Relaxed structures from a DFT study of the etch step (*O)SiF3 + HF(g) + H2O(g) → *OH + H2O(g) + SiF4(g) (HF breaking the last Si-O back bond, with H2O as the proton's relay; once the site has reacted with 2 HF) on α-cristobalite SiO2(101) with 4.9 F per nm²

They can include metastable forms, forms that only their symmetry keeps from distorting, and reference structures, such as a clean host or a free molecule. Many lattices were held, and may come from another functional. Learned potentials proposed many of the starting structures, and made any amorphous part.

A slab (11 F, 13 H, 57 O and 32 Si atoms), relaxed in r2SCAN+rVV10 with the first 40 atoms held:
113
Lattice="12.8567 0 0 -2.0524 12.6918 0 0 0 25" pbc="T T F"
H 7.08 2.814 6
H 3.353 5.987 6
H -0.375 9.16 6
H 8.755 12.333 6
H 1.73 0.184 6.474
H 10.859 3.357 6.474
H 7.132 6.53 6.474
H 3.405 9.703 6.474
O 5.86 1.102 7.332
O 2.133 4.275 7.332
O 11.262 7.448 7.332
O 7.535 10.621 7.332
Si 6.589 2.542 7.355
Si 2.862 5.715 7.355
Si -0.866 8.888 7.355
Si 8.264 12.061 7.355
Si 2.254 0.295 7.843
O 9.267 0.518 7.774
Si 11.383 3.467 7.843
O 5.539 3.691 7.774
Si 7.656 6.64 7.843
O 1.812 6.864 7.774
Si 3.929 9.813 7.843
O 10.941 10.037 7.774
O 0 2.816 7.898
O 9.129 5.989 7.898
O 5.402 9.162 7.898
O 1.675 12.335 7.898
Si 5.232 0.017 8.345
O 2.383 1.84 8.29
Si 1.505 3.19 8.345
O 11.512 5.013 8.29
Si 10.634 6.363 8.345
O 7.785 8.186 8.29
Si 6.907 9.536 8.345
O 4.058 11.358 8.29
O 7.806 2.577 8.414
O 4.078 5.75 8.414
O 0.351 8.923 8.414
O 9.481 12.096 8.414
Si 5.378 4.894 8.842
Si 1.649 8.066 8.843
Si 10.778 11.237 8.847
Si 9.103 1.714 8.852
O 10.407 2.672 8.865
O 6.684 5.843 8.868
O 2.953 9.019 8.868
O -0.772 12.192 8.866
O 5.283 0.644 9.843
O 1.543 3.821 9.834
O 10.662 6.993 9.834
O 6.904 10.174 9.826
O 8.897 1.116 10.333
O 5.17 4.297 10.329
O 1.435 7.474 10.327
O 10.585 10.644 10.333
O 5.784 8.276 11.223
Si 4.652 0.339 11.286
O 0.187 2.105 11.256
Si 0.933 3.533 11.299
O 9.3 5.343 11.328
Si 10.093 6.753 11.326
Si 6.336 9.811 11.295
O 1.898 11.582 11.258
O 3.531 1.449 11.672
O -0.097 4.698 11.707
O 9.085 7.938 11.727
O 5.138 10.804 11.71
Si 9.502 1.299 11.825
Si 5.773 4.394 11.824
O 3.535 6.969 11.848
Si 2.055 7.609 11.814
Si -1.693 10.818 11.835
O 10.964 0.611 11.92
O 7.248 3.751 11.893
O -0.228 10.141 11.942
O 9.688 2.877 12.139
O -1.522 12.377 12.221
H 6.735 0.396 12.347
Si 12.474 1.008 12.298
Si 8.758 4.173 12.29
O 5.869 5.913 12.345
Si 5.056 7.299 12.271
O 2.171 9.156 12.265
Si 1.298 10.499 12.294
O 2.135 3.543 12.393
O 11.315 6.757 12.386
O 7.54 9.933 12.367
O 5.761 0.49 12.482
Si 3.439 2.673 12.716
H 5.146 11.038 12.661
O 8.454 0.557 12.81
O 4.78 3.548 12.782
Si -0.242 5.897 12.782
O 1.082 6.812 12.818
Si 8.861 9.13 12.801
O 10.152 10.091 12.849
F -0.25 1.621 13.739
F 5.069 7.975 13.694
F 1.397 11.145 13.733
F 8.788 4.69 13.776
H 5.466 0.353 13.944
F 3.297 2.057 14.18
F -0.431 5.295 14.218
F 8.666 8.511 14.229
F 5.379 11.672 14.217
Si 8.707 0.095 14.415
F 9.839 1.253 14.639
F 7.645 11.602 14.811
O 5.321 0.41 14.974
H 4.7 1.143 15.139
H 6.24 0.578 15.364
F 7.728 0.827 15.544

A slab (11 F, 13 H, 57 O and 32 Si atoms), relaxed in r2SCAN+rVV10 with the first 40 atoms held:
113
Lattice="12.8567 0 0 -2.0524 12.6918 0 0 0 25" pbc="T T F"
H 7.08 2.814 6
H 3.353 5.987 6
H -0.375 9.16 6
H 8.755 12.333 6
H 1.73 0.184 6.474
H 10.859 3.357 6.474
H 7.132 6.53 6.474
H 3.405 9.703 6.474
O 5.86 1.102 7.332
O 2.133 4.275 7.332
O 11.262 7.448 7.332
O 7.535 10.621 7.332
Si 6.589 2.542 7.355
Si 2.862 5.715 7.355
Si -0.866 8.888 7.355
Si 8.264 12.061 7.355
Si 2.254 0.295 7.843
O 9.267 0.518 7.774
Si 11.383 3.467 7.843
O 5.539 3.691 7.774
Si 7.656 6.64 7.843
O 1.812 6.864 7.774
Si 3.929 9.813 7.843
O 10.941 10.037 7.774
O 0 2.816 7.898
O 9.129 5.989 7.898
O 5.402 9.162 7.898
O 1.675 12.335 7.898
Si 5.232 0.017 8.345
O 2.383 1.84 8.29
Si 1.505 3.19 8.345
O 11.512 5.013 8.29
Si 10.634 6.363 8.345
O 7.785 8.186 8.29
Si 6.907 9.536 8.345
O 4.058 11.358 8.29
O 7.806 2.577 8.414
O 4.078 5.75 8.414
O 0.351 8.923 8.414
O 9.481 12.096 8.414
Si 5.378 4.892 8.844
Si 1.65 8.066 8.844
Si 10.78 11.239 8.844
Si 9.101 1.714 8.854
O 10.408 2.67 8.867
O 6.683 5.846 8.868
O 2.955 9.019 8.868
O -0.774 12.195 8.868
O 5.272 0.657 9.827
O 1.537 3.813 9.837
O 10.669 7.008 9.829
O 6.918 10.182 9.824
O 8.888 1.128 10.345
O 5.173 4.298 10.331
O 1.449 7.469 10.329
O 10.588 10.644 10.331
Si 4.715 0.391 11.317
O 0.268 2.085 11.332
Si 0.991 3.527 11.326
O 9.402 5.27 11.286
Si 10.137 6.706 11.321
O 5.797 8.321 11.257
Si 6.402 9.83 11.31
O 2.002 11.607 11.329
O 3.56 1.474 11.684
O -0.063 4.673 11.744
O 10.992 0.595 11.828
Si 9.528 1.28 11.825
O 7.291 3.771 11.84
Si 5.804 4.395 11.815
O 3.57 6.966 11.835
Si 2.089 7.609 11.807
O 9.076 7.831 11.779
Si -1.633 10.784 11.812
O 5.259 10.877 11.772
O -0.148 10.156 11.855
H 6.78 0.397 12.246
O 9.708 2.844 12.221
Si 12.484 0.967 12.3
Si 8.791 4.161 12.283
O 5.913 5.924 12.317
Si 5.083 7.299 12.274
O 2.224 9.152 12.256
O 7.644 9.93 12.342
Si 1.36 10.506 12.304
O -1.521 12.331 12.262
O 5.855 0.632 12.436
O 2.211 3.588 12.389
O 11.364 6.752 12.371
H 5.362 11.176 12.684
Si 3.487 2.679 12.753
O 4.841 3.553 12.8
Si -0.197 5.894 12.791
O 1.125 6.808 12.821
Si 8.933 9.08 12.788
O 10.271 9.967 12.819
O 8.563 0.553 12.905
H 8.142 1.171 13.573
F 8.82 4.762 13.738
F 5.098 7.944 13.714
F 12.469 1.535 13.77
F 1.372 11.064 13.779
H 6.345 2.012 14.105
F 3.311 2.092 14.204
F -0.409 5.329 14.24
F 8.68 8.574 14.258
O 7.239 2.202 14.421
F 8.552 11.635 14.578
F 6.07 10.92 14.679
H 7.233 2.074 15.376
Si 7.271 11.551 15.463
F 8.915 0.297 15.931
F 7.564 10.681 16.722

A slab (11 F, 13 H, 57 O and 32 Si atoms), relaxed in r2SCAN+rVV10 with the first 40 atoms held:
113
Lattice="12.8567 0 0 -2.0524 12.6918 0 0 0 25" pbc="T T F"
H 7.08 2.814 6
H 3.353 5.987 6
H -0.375 9.16 6
H 8.755 12.333 6
H 1.73 0.184 6.474
H 10.859 3.357 6.474
H 7.132 6.53 6.474
H 3.405 9.703 6.474
O 5.86 1.102 7.332
O 2.133 4.275 7.332
O 11.262 7.448 7.332
O 7.535 10.621 7.332
Si 6.589 2.542 7.355
Si 2.862 5.715 7.355
Si -0.866 8.888 7.355
Si 8.264 12.061 7.355
Si 2.254 0.295 7.843
O 9.267 0.518 7.774
Si 11.383 3.467 7.843
O 5.539 3.691 7.774
Si 7.656 6.64 7.843
O 1.812 6.864 7.774
Si 3.929 9.813 7.843
O 10.941 10.037 7.774
O 0 2.816 7.898
O 9.129 5.989 7.898
O 5.402 9.162 7.898
O 1.675 12.335 7.898
Si 5.232 0.017 8.345
O 2.383 1.84 8.29
Si 1.505 3.19 8.345
O 11.512 5.013 8.29
Si 10.634 6.363 8.345
O 7.785 8.186 8.29
Si 6.907 9.536 8.345
O 4.058 11.358 8.29
O 7.806 2.577 8.414
O 4.078 5.75 8.414
O 0.351 8.923 8.414
O 9.481 12.096 8.414
Si 5.377 4.891 8.846
Si 1.651 8.064 8.846
Si 10.778 11.239 8.843
Si 9.097 1.713 8.851
O 10.406 2.667 8.87
O 6.681 5.846 8.868
O 2.953 9.022 8.868
O -0.774 12.194 8.868
O 5.253 0.655 9.825
O 1.574 3.86 9.817
O 10.677 7.01 9.826
O 6.926 10.183 9.826
O 8.88 1.114 10.346
O 5.188 4.283 10.332
O 1.466 7.452 10.327
O 10.571 10.65 10.329
Si 4.782 0.384 11.34
O 0.474 2.055 11.292
Si 1.084 3.545 11.318
O 9.432 5.281 11.31
Si 10.163 6.72 11.327
O 5.819 8.364 11.349
Si 6.421 9.87 11.328
O 2.076 11.603 11.421
O 11.143 0.665 11.625
Si 9.659 1.279 11.749
O -0.115 10.136 11.74
O 5.283 10.937 11.742
O 3.666 1.472 11.78
O 7.334 3.755 11.813
Si 5.853 4.397 11.803
O -0.03 4.619 11.77
O 3.605 6.964 11.821
Si 2.113 7.583 11.806
O 9.108 7.849 11.781
Si -1.598 10.765 11.788
H 6.824 0.083 12.157
Si 12.606 0.969 12.224
O 9.759 2.832 12.175
O 6.033 0.62 12.349
Si 8.828 4.141 12.267
O 5.975 5.932 12.274
Si 5.109 7.286 12.306
O 2.211 9.122 12.265
O 7.697 9.988 12.328
Si 1.357 10.477 12.315
O -1.448 12.307 12.255
O 2.314 3.638 12.365
O 11.411 6.741 12.352
H 4.772 10.733 12.564
Si 3.565 2.722 12.792
O 4.917 3.584 12.833
Si -0.169 5.865 12.793
O 1.169 6.754 12.816
Si 8.963 9.102 12.792
O 10.323 9.96 12.819
O 8.889 0.459 12.921
F 12.491 1.566 13.678
F 8.832 4.663 13.751
F 5.093 7.842 13.777
F 1.174 11.021 13.786
F 3.84 10.591 13.885
H 5.741 0.569 14.177
F 3.343 2.158 14.25
F -0.407 5.32 14.245
F 8.704 8.578 14.248
F 8.727 12.006 14.322
H 3.738 11.416 14.435
Si 7.254 12.55 14.355
F 6.297 11.38 14.738
O 5.66 0.06 15.006
H 4.781 0.255 15.352
F 9.218 0.972 15.448

A slab (11 F, 13 H, 57 O and 32 Si atoms), relaxed in r2SCAN+rVV10 with the first 40 atoms held:
113
Lattice="12.8567 0 0 -2.0524 12.6918 0 0 0 25" pbc="T T F"
H 7.08 2.814 6
H 3.353 5.987 6
H -0.375 9.16 6
H 8.755 12.333 6
H 1.73 0.184 6.474
H 10.859 3.357 6.474
H 7.132 6.53 6.474
H 3.405 9.703 6.474
O 5.86 1.102 7.332
O 2.133 4.275 7.332
O 11.262 7.448 7.332
O 7.535 10.621 7.332
Si 6.589 2.542 7.355
Si 2.862 5.715 7.355
Si -0.866 8.888 7.355
Si 8.264 12.061 7.355
Si 2.254 0.295 7.843
O 9.267 0.518 7.774
Si 11.383 3.467 7.843
O 5.539 3.691 7.774
Si 7.656 6.64 7.843
O 1.812 6.864 7.774
Si 3.929 9.813 7.843
O 10.941 10.037 7.774
O 0 2.816 7.898
O 9.129 5.989 7.898
O 5.402 9.162 7.898
O 1.675 12.335 7.898
Si 5.232 0.017 8.345
O 2.383 1.84 8.29
Si 1.505 3.19 8.345
O 11.512 5.013 8.29
Si 10.634 6.363 8.345
O 7.785 8.186 8.29
Si 6.907 9.536 8.345
O 4.058 11.358 8.29
O 7.806 2.577 8.414
O 4.078 5.75 8.414
O 0.351 8.923 8.414
O 9.481 12.096 8.414
Si 5.376 4.891 8.847
Si 1.651 8.065 8.847
Si 10.779 11.239 8.843
Si 9.098 1.713 8.851
O 10.406 2.669 8.871
O 6.682 5.845 8.868
O 2.954 9.022 8.868
O -0.774 12.195 8.868
O 5.238 0.655 9.825
O 1.57 3.872 9.809
O 10.677 7.004 9.828
O 6.928 10.189 9.822
O 8.896 1.108 10.347
O 5.188 4.286 10.334
O 1.473 7.456 10.33
O 10.574 10.649 10.329
O 0.516 2.054 11.296
Si 1.108 3.552 11.317
O 9.477 5.258 11.337
Si 10.188 6.708 11.336
Si 6.447 9.863 11.328
Si 4.795 0.388 11.353
O 5.864 8.352 11.353
O 2.097 11.605 11.444
O 11.175 0.673 11.617
Si 9.682 1.259 11.747
O -0.093 10.132 11.712
O 3.689 1.472 11.819
O 7.349 3.757 11.787
Si 5.865 4.393 11.801
O -0.015 4.61 11.786
O 3.63 6.974 11.803
Si 2.134 7.586 11.803
O 9.125 7.827 11.799
Si -1.575 10.76 11.78
O 5.299 10.914 11.756
H 6.842 0.04 12.098
Si 12.639 0.969 12.222
O 9.751 2.801 12.209
O 6.084 0.614 12.317
O 2.357 3.669 12.333
Si 8.837 4.124 12.275
O 5.99 5.926 12.28
O 11.446 6.751 12.346
Si 5.131 7.283 12.304
O 2.232 9.123 12.271
O 7.741 9.997 12.304
Si 1.367 10.474 12.324
O -1.428 12.3 12.253
H 4.788 10.71 12.576
Si 3.579 2.737 12.813
O 4.949 3.576 12.844
Si -0.142 5.867 12.797
O 1.202 6.746 12.816
Si 8.99 9.097 12.788
O 10.354 9.949 12.818
O 8.929 0.396 12.905
F 12.519 1.568 13.674
F 8.811 4.637 13.763
F 5.104 7.847 13.772
F 1.153 10.989 13.794
F 3.855 10.645 13.918
H 6.049 0.674 14.175
F 8.711 8.598 14.25
F 3.303 2.232 14.273
F -0.391 5.337 14.253
Si 7.254 12.44 14.321
F 8.779 12.089 14.407
H 3.901 11.469 14.461
F 6.426 11.147 14.605
O 5.943 0.156 14.994
F 8.95 0.77 15.463
H 6.577 0.483 15.641

A slab (11 F, 13 H, 57 O and 32 Si atoms), relaxed in r2SCAN+rVV10 with the first 40 atoms held:
113
Lattice="12.8567 0 0 -2.0524 12.6918 0 0 0 25" pbc="T T F"
H 7.08 2.814 6
H 3.353 5.987 6
H -0.375 9.16 6
H 8.755 12.333 6
H 1.73 0.184 6.474
H 10.859 3.357 6.474
H 7.132 6.53 6.474
H 3.405 9.703 6.474
O 5.86 1.102 7.332
O 2.133 4.275 7.332
O 11.262 7.448 7.332
O 7.535 10.621 7.332
Si 6.589 2.542 7.355
Si 2.862 5.715 7.355
Si -0.866 8.888 7.355
Si 8.264 12.061 7.355
Si 2.254 0.295 7.843
O 9.267 0.518 7.774
Si 11.383 3.467 7.843
O 5.539 3.691 7.774
Si 7.656 6.64 7.843
O 1.812 6.864 7.774
Si 3.929 9.813 7.843
O 10.941 10.037 7.774
O 0 2.816 7.898
O 9.129 5.989 7.898
O 5.402 9.162 7.898
O 1.675 12.335 7.898
Si 5.232 0.017 8.345
O 2.383 1.84 8.29
Si 1.505 3.19 8.345
O 11.512 5.013 8.29
Si 10.634 6.363 8.345
O 7.785 8.186 8.29
Si 6.907 9.536 8.345
O 4.058 11.358 8.29
O 7.806 2.577 8.414
O 4.078 5.75 8.414
O 0.351 8.923 8.414
O 9.481 12.096 8.414
Si 5.377 4.892 8.843
Si 1.652 8.066 8.844
Si 10.779 11.238 8.846
Si 9.098 1.712 8.852
O 10.406 2.669 8.87
O 6.684 5.842 8.87
O 2.954 9.02 8.866
O -0.776 12.197 8.867
O 5.241 0.667 9.821
O 1.552 3.857 9.817
O 10.665 7.008 9.829
O 6.957 10.177 9.822
O 8.88 1.115 10.344
O 5.178 4.292 10.335
O 1.464 7.463 10.329
O 10.594 10.645 10.333
Si 4.734 0.378 11.324
Si 1.058 3.582 11.324
O 9.423 5.287 11.329
Si 10.136 6.739 11.329
O 5.811 8.339 11.281
Si 6.368 9.866 11.299
O 1.925 11.641 11.323
O 0.428 2.102 11.354
O 11.114 0.669 11.665
O 5.116 10.775 11.676
Si 9.618 1.263 11.769
O 3.652 1.511 11.767
O 7.317 3.775 11.838
Si 5.842 4.42 11.8
O -0.032 4.685 11.762
Si 2.107 7.625 11.806
O 9.078 7.876 11.762
Si -1.633 10.778 11.818
O 3.587 6.977 11.85
O -0.165 10.111 11.874
H 5.073 11.72 11.902
O 9.713 2.815 12.213
O 2.234 9.172 12.231
O 6.044 0.45 12.254
Si 12.575 0.982 12.26
O 2.308 3.691 12.347
Si 8.818 4.148 12.288
O 5.952 5.946 12.294
Si 5.101 7.314 12.288
O 7.612 9.994 12.338
Si 1.342 10.505 12.299
O -1.464 12.328 12.251
O 11.378 6.781 12.363
Si 3.535 2.749 12.782
Si -0.186 5.924 12.792
O 1.14 6.832 12.826
Si 8.894 9.122 12.781
O 10.233 10.013 12.827
O 8.831 0.409 12.898
O 4.904 3.611 12.853
H 6.017 0.539 13.235
F 12.458 1.533 13.732
F 8.837 4.694 13.766
F 5.121 7.892 13.753
F 1.361 11.062 13.773
F -0.412 5.364 14.241
F 8.644 8.564 14.228
F 3.303 2.234 14.251
F 8.517 11.92 14.443
Si 7.049 12.479 14.354
F 6.053 11.313 14.635
H 5.77 3.613 14.682
F 6.213 0.77 14.805
H 6.342 1.724 15.017
O 6.502 3.179 15.143
F 8.968 0.893 15.456
H 6.592 3.588 16.01

A slab (11 F, 13 H, 57 O and 32 Si atoms), relaxed in r2SCAN+rVV10 with the first 40 atoms held:
113
Lattice="12.8567 0 0 -2.0524 12.6918 0 0 0 25" pbc="T T F"
H 7.08 2.814 6
H 3.353 5.987 6
H -0.375 9.16 6
H 8.755 12.333 6
H 1.73 0.184 6.474
H 10.859 3.357 6.474
H 7.132 6.53 6.474
H 3.405 9.703 6.474
O 5.86 1.102 7.332
O 2.133 4.275 7.332
O 11.262 7.448 7.332
O 7.535 10.621 7.332
Si 6.589 2.542 7.355
Si 2.862 5.715 7.355
Si -0.866 8.888 7.355
Si 8.264 12.061 7.355
Si 2.254 0.295 7.843
O 9.267 0.518 7.774
Si 11.383 3.467 7.843
O 5.539 3.691 7.774
Si 7.656 6.64 7.843
O 1.812 6.864 7.774
Si 3.929 9.813 7.843
O 10.941 10.037 7.774
O 0 2.816 7.898
O 9.129 5.989 7.898
O 5.402 9.162 7.898
O 1.675 12.335 7.898
Si 5.232 0.017 8.345
O 2.383 1.84 8.29
Si 1.505 3.19 8.345
O 11.512 5.013 8.29
Si 10.634 6.363 8.345
O 7.785 8.186 8.29
Si 6.907 9.536 8.345
O 4.058 11.358 8.29
O 7.806 2.577 8.414
O 4.078 5.75 8.414
O 0.351 8.923 8.414
O 9.481 12.096 8.414
Si 5.378 4.894 8.842
Si 1.65 8.067 8.841
Si 10.781 11.239 8.846
Si 9.102 1.714 8.859
O 10.408 2.671 8.865
O 6.683 5.844 8.868
O 2.954 9.02 8.868
O -0.773 12.196 8.866
O 5.257 0.67 9.82
O 1.537 3.814 9.84
O 10.663 6.997 9.831
O 6.925 10.171 9.828
O 8.897 1.132 10.35
O 5.158 4.304 10.327
O 1.435 7.482 10.329
O 10.614 10.643 10.337
O 5.745 8.325 11.237
Si 4.621 0.409 11.272
O 0.148 2.153 11.303
Si 0.928 3.566 11.312
O 9.315 5.341 11.337
Si 10.086 6.76 11.32
Si 6.333 9.845 11.296
O 1.851 11.647 11.266
O 3.476 1.519 11.604
O -0.085 4.759 11.692
O 9.066 7.948 11.7
O 5.153 10.88 11.656
Si 5.764 4.413 11.821
Si 2.052 7.64 11.814
Si -1.695 10.842 11.846
Si 9.469 1.307 11.859
O 7.242 3.779 11.868
O 3.524 6.987 11.873
O 10.937 0.625 11.957
O -0.226 10.181 12.023
H 6.659 0.562 12.223
O 9.673 2.885 12.201
O 2.186 9.198 12.232
O -1.541 12.405 12.221
Si 12.446 1.03 12.317
Si 8.74 4.188 12.306
O 5.873 5.942 12.32
Si 5.048 7.319 12.279
Si 1.314 10.539 12.292
O 5.71 0.586 12.44
O 2.115 3.577 12.422
O 11.303 6.8 12.384
O 7.523 9.943 12.392
H 5.14 11.193 12.575
Si 3.432 2.701 12.699
O 4.754 3.598 12.781
Si -0.248 5.946 12.776
O 1.064 6.879 12.832
Si 8.855 9.131 12.781
O 10.136 10.105 12.84
O 8.442 0.604 12.86
F 5.075 7.979 13.711
F 12.561 1.601 13.781
F 8.758 4.74 13.779
F 1.487 11.146 13.762
F 3.299 2.032 14.145
F -0.448 5.333 14.206
F 8.68 8.508 14.211
F 5.162 11.832 14.244
F 7.216 2.021 14.362
Si 7.927 0.588 14.481
H 2.598 12.179 14.992
F 9.33 0.556 15.201
H 4.395 1.018 15.16
O 4.785 0.236 15.601
H 5.89 0.37 15.857
F 7.081 0.489 16.079

A slab (7 F, 11 H, 56 O and 31 Si atoms), relaxed in r2SCAN+rVV10 with the first 40 atoms held:
105
Lattice="12.8567 0 0 -2.0524 12.6918 0 0 0 25" pbc="T T F"
H 7.08 2.814 6
H 3.353 5.987 6
H -0.375 9.16 6
H 8.755 12.333 6
H 1.73 0.184 6.474
H 10.859 3.357 6.474
H 7.132 6.53 6.474
H 3.405 9.703 6.474
O 5.86 1.102 7.332
O 2.133 4.275 7.332
O 11.262 7.448 7.332
O 7.535 10.621 7.332
Si 6.589 2.542 7.355
Si 2.862 5.715 7.355
Si -0.866 8.888 7.355
Si 8.264 12.061 7.355
Si 2.254 0.295 7.843
O 9.267 0.518 7.774
Si 11.383 3.467 7.843
O 5.539 3.691 7.774
Si 7.656 6.64 7.843
O 1.812 6.864 7.774
Si 3.929 9.813 7.843
O 10.941 10.037 7.774
O 0 2.816 7.898
O 9.129 5.989 7.898
O 5.402 9.162 7.898
O 1.675 12.335 7.898
Si 5.232 0.017 8.345
O 2.383 1.84 8.29
Si 1.505 3.19 8.345
O 11.512 5.013 8.29
Si 10.634 6.363 8.345
O 7.785 8.186 8.29
Si 6.907 9.536 8.345
O 4.058 11.358 8.29
O 7.806 2.577 8.414
O 4.078 5.75 8.414
O 0.351 8.923 8.414
O 9.481 12.096 8.414
Si 9.103 1.72 8.839
Si 5.377 4.893 8.844
Si 1.651 8.066 8.845
Si 10.78 11.238 8.844
O 10.408 2.674 8.87
O 6.684 5.843 8.868
O 2.955 9.018 8.867
O -0.775 12.195 8.866
O 5.271 0.644 9.838
O 1.527 3.83 9.828
O 10.654 6.989 9.836
O 6.948 10.158 9.832
O 8.9 1.13 10.332
O 5.172 4.292 10.326
O 1.445 7.471 10.329
O 10.582 10.647 10.331
Si 4.638 0.423 11.311
O 0.185 2.157 11.318
Si 0.947 3.585 11.311
O 9.293 5.345 11.345
Si 10.079 6.761 11.326
O 5.721 8.353 11.269
Si 6.334 9.856 11.301
O 1.859 11.671 11.334
O 3.506 1.566 11.581
O -0.098 4.754 11.689
O 9.058 7.947 11.714
O 5.135 10.858 11.673
Si 9.525 1.323 11.801
Si 5.751 4.411 11.83
Si 2.051 7.646 11.819
Si -1.675 10.823 11.823
O 10.971 0.632 11.943
O 7.232 3.755 11.91
O 3.52 6.982 11.894
O -0.218 10.146 11.93
H 5.356 11.684 12.122
O 9.672 2.881 12.201
O 2.187 9.199 12.224
O -1.517 12.387 12.208
Si 12.495 1.02 12.313
Si 8.732 4.189 12.309
O 5.888 5.948 12.294
Si 5.043 7.318 12.297
Si 1.3 10.536 12.323
H 6.612 0.871 12.433
O 2.143 3.63 12.393
O 11.288 6.785 12.395
O 7.543 9.979 12.378
O 5.704 0.553 12.508
Si 3.425 2.705 12.726
O 8.444 0.56 12.769
O 4.758 3.604 12.804
Si -0.25 5.94 12.776
O 1.053 6.879 12.828
Si 8.862 9.148 12.777
O 10.156 10.103 12.837
H 8.678 0.407 13.69
F 5.095 7.933 13.747
F 12.545 1.566 13.789
F 8.769 4.702 13.796
F 1.338 11.073 13.801
F 3.206 2.054 14.137
F -0.449 5.32 14.204
F 8.658 8.553 14.217
